Relaxed structures: Ti2Ru

Films of Ti2Ru with (100) faces were cut to different thicknesses. Each has the bulk's composition, and bare surfaces. The in-plane lattice was held at the bulk's, and all atoms relaxed.

Ti2Ru (I4/mmm), relaxed in r2SCAN:
{"group": "I4/mmm", "cell": {"a": 3.074, "c": 9.635}, "sites": [["Ru", "2a", 0, 0, 0], ["Ti", "4e", 0, 0, 0.344]]}

Ti2Ru (I4/mmm), relaxed in PBEsol:
{"group": "I4/mmm", "cell": {"a": 3.05, "c": 9.537}, "sites": [["Ru", "2a", 0, 0, 0], ["Ti", "4e", 0, 0, 0.343]]}

Ti2Ru (I4/mmm), relaxed in r2SCAN+rVV10:
{"group": "I4/mmm", "cell": {"a": 3.066, "c": 9.606}, "sites": [["Ru", "2a", 0, 0, 0], ["Ti", "4e", 0, 0, 0.3438]]}

The (100) surface of Ti2Ru (I4/mmm), 4.6 Å film, relaxed in r2SCAN:
9
Lattice="9.6355 0 0 0 3.0736 0 0 0 16.0498" pbc="T T F"
Ti 1.531 1.537 6.604
Ru 4.818 1.537 6.644
Ti 8.104 1.537 6.604
Ru 0 0 8.025
Ti 3.365 0 8.025
Ti 6.27 0 8.025
Ti 1.531 1.537 9.446
Ru 4.818 1.537 9.406
Ti 8.104 1.537 9.446

The (100) surface of Ti2Ru (I4/mmm), 4.6 Å film, relaxed in PBEsol:
9
Lattice="9.5369 0 0 0 3.0498 0 0 0 16.0498" pbc="T T F"
Ti 1.521 1.525 6.605
Ti 8.016 1.525 6.605
Ru 4.768 1.525 6.652
Ru 0 0 8.025
Ti 3.315 0 8.025
Ti 6.222 0 8.025
Ti 1.521 1.525 9.445
Ru 4.768 1.525 9.398
Ti 8.016 1.525 9.445

The (100) surface of Ti2Ru (I4/mmm), 4.6 Å film, relaxed in r2SCAN+rVV10:
9
Lattice="9.606 0 0 0 3.0655 0 0 0 16.0498" pbc="T T F"
Ti 1.53 1.533 6.6
Ru 4.803 1.533 6.643
Ti 8.076 1.533 6.6
Ru 0 0 8.025
Ti 3.352 0 8.025
Ti 6.254 0 8.025
Ti 1.53 1.533 9.45
Ru 4.803 1.533 9.407
Ti 8.076 1.533 9.45

The (100) surface of Ti2Ru (I4/mmm), 6.1 Å film, relaxed in r2SCAN:
12
Lattice="9.6355 0 0 0 3.0736 0 0 0 17.5747" pbc="T T F"
Ti 1.513 1.537 6.543
Ti 8.123 1.537 6.543
Ru 4.818 1.537 6.799
Ru 0 0 7.834
Ti 3.312 0 8.011
Ti 6.323 0 8.011
Ti 1.505 1.537 9.564
Ti 8.13 1.537 9.564
Ru 4.818 1.537 9.741
Ru 0 0 10.776
Ti 3.305 0 11.032
Ti 6.33 0 11.032

The (100) surface of Ti2Ru (I4/mmm), 6.1 Å film, relaxed in PBEsol:
12
Lattice="9.5369 0 0 0 3.0498 0 0 0 17.5747" pbc="T T F"
Ti 1.502 1.525 6.541
Ti 8.035 1.525 6.541
Ru 4.768 1.525 6.818
Ru 0 0 7.846
Ti 3.266 0 8.023
Ti 6.271 0 8.023
Ti 1.502 1.525 9.552
Ti 8.035 1.525 9.552
Ru 4.768 1.525 9.728
Ru 0 0 10.757
Ti 3.266 0 11.034
Ti 6.271 0 11.034

The (100) surface of Ti2Ru (I4/mmm), 6.1 Å film, relaxed in r2SCAN+rVV10:
12
Lattice="9.606 0 0 0 3.0655 0 0 0 17.5747" pbc="T T F"
Ti 1.512 1.533 6.54
Ti 8.094 1.533 6.54
Ru 4.803 1.533 6.797
Ru 0 0 7.839
Ti 3.302 0 8.015
Ti 6.304 0 8.015
Ti 1.501 1.533 9.559
Ti 8.105 1.533 9.559
Ru 4.803 1.533 9.736
Ru 0 0 10.778
Ti 3.291 0 11.035
Ti 6.316 0 11.035

The (100) surface of Ti2Ru (I4/mmm), 7.6 Å film, relaxed in r2SCAN:
15
Lattice="9.6355 0 0 0 3.0736 0 0 0 19.0996" pbc="T T F"
Ti 1.512 1.537 6.579
Ti 8.124 1.537 6.579
Ru 4.818 1.537 6.679
Ru 0 0 7.935
Ti 3.328 0 7.989
Ti 6.307 0 7.989
Ti 1.531 1.537 9.55
Ru 4.818 1.537 9.55
Ti 8.104 1.537 9.55
Ti 3.328 0 11.11
Ti 6.307 0 11.11
Ru 0 0 11.165
Ru 4.818 1.537 12.421
Ti 1.512 1.537 12.52
Ti 8.124 1.537 12.52

The (100) surface of Ti2Ru (I4/mmm), 7.6 Å film, relaxed in PBEsol:
15
Lattice="9.5369 0 0 0 3.0498 0 0 0 19.0996" pbc="T T F"
Ti 1.499 1.525 6.581
Ti 8.038 1.525 6.581
Ru 4.768 1.525 6.711
Ru 0 0 7.942
Ti 3.278 0 8.005
Ti 6.259 0 8.005
Ti 1.509 1.525 9.55
Ru 4.768 1.525 9.55
Ti 8.028 1.525 9.55
Ti 3.278 0 11.095
Ti 6.259 0 11.095
Ru 0 0 11.158
Ru 4.768 1.525 12.389
Ti 1.499 1.525 12.518
Ti 8.038 1.525 12.518

The (100) surface of Ti2Ru (I4/mmm), 7.6 Å film, relaxed in r2SCAN+rVV10:
15
Lattice="9.606 0 0 0 3.0655 0 0 0 19.0996" pbc="T T F"
Ti 1.511 1.533 6.578
Ti 8.095 1.533 6.578
Ru 4.803 1.533 6.682
Ru 0 0 7.939
Ti 3.315 0 7.994
Ti 6.291 0 7.994
Ti 1.526 1.533 9.55
Ru 4.803 1.533 9.55
Ti 8.08 1.533 9.55
Ti 3.315 0 11.106
Ti 6.291 0 11.106
Ru 0 0 11.161
Ru 4.803 1.533 12.418
Ti 1.511 1.533 12.522
Ti 8.095 1.533 12.522
